Computed properties of Sc6SiGeS4 (Pmmm)

Sc6SiGeS4 was built from Sc3GeS2 (Immm; itself a constructed crystal) by making a 1 + 1 superlattice of Ge and Si (001) planes ({110} on the underlying cubic axes).

The geometry is from r2SCAN (our DFT code, 500 eV cutoff) under symmetry constraints. Values from the hybrid HSE06 (our DFT code), PBEsol (our DFT code) and the hybrid HSE12+SOC (our DFT code) follow a separate relaxation.

Computing times, on virtual CPUs of a shared AMD EPYC server
Method | k-points | One run
r2SCAN (our DFT code) | 9×6×3 | 59 s on 1 CPU
r2SCAN (VASP) | 9×6×3 | not given
PBEsol (our DFT code) | 9×6×3 | 36 s on 1 CPU
revTPSS (VASP) | 9×6×3 | not given
TM (VASP) | 9×6×3 | not given
HSE06 (our DFT code) | 9×6×3 | 53 s on 6 CPUs
HSE12+SOC (our DFT code) | 9×6×3 | 2.5 min on 16 CPUs
One run is the wall time to compute the 12-atom cell from scratch, at fixed geometry with those k-points, plus any analysis of its bands, orbitals and charges, which differs between methods.

The formation energy's elemental references include the S8 molecule. HSE06 tends to make a metal's bands too wide and its moments too large, so a GGA is often nearer to measurement. HSE12+SOC tends to make a metal's bands too wide and its moments too large, so a GGA is often nearer to measurement. HSE12 is a refit of the screened hybrid HSE06, with more exact exchange. The density of states is a broadened average over interpolated bands, and can be 20% or more from the value at the Fermi level itself. The k-mesh alone can make changes of about 3% in the density of states, so its trend here is hardly resolved.

The crystal is orthorhombic (Pmmm). Its primitive cell in POSCAR format:
Sc6SiGeS4
1.0
0 -3.7511 0
-5.3089 0 0
0 0 -11.3105
S Sc Si Ge
4 6 1 1
Direct
0.5 0 0.833
0 0.5 0.333
0 0.5 0.667
0.5 0 0.167
0 0 0
0.5 0.5 0.5
0 0 0.6668
0.5 0.5 0.1644
0.5 0.5 0.8356
0 0 0.3332
0 0.5 0
0.5 0 0.5

At 0 K, the machine-learned potential SevenNet-0 finds no imaginary vibration in a supercell of 48 atoms.

Property | r2SCAN | HSE06 | PBEsol | HSE12+SOC
Formation energy (eV/atom) | −1.764 | −1.702 | −1.641 | n/a
Volume per atom (Å³) | 18.77 | 18.62 | 18.04 | 18.59
Density of states within 0.4 eV of E_F (states/eV per atom) | 0.31 | 0.25 | 0.32 | 0.23

It has no band gap in r2SCAN, and the states at the Fermi level are mainly Sc d. It has none in HSE06 or HSE12+SOC either.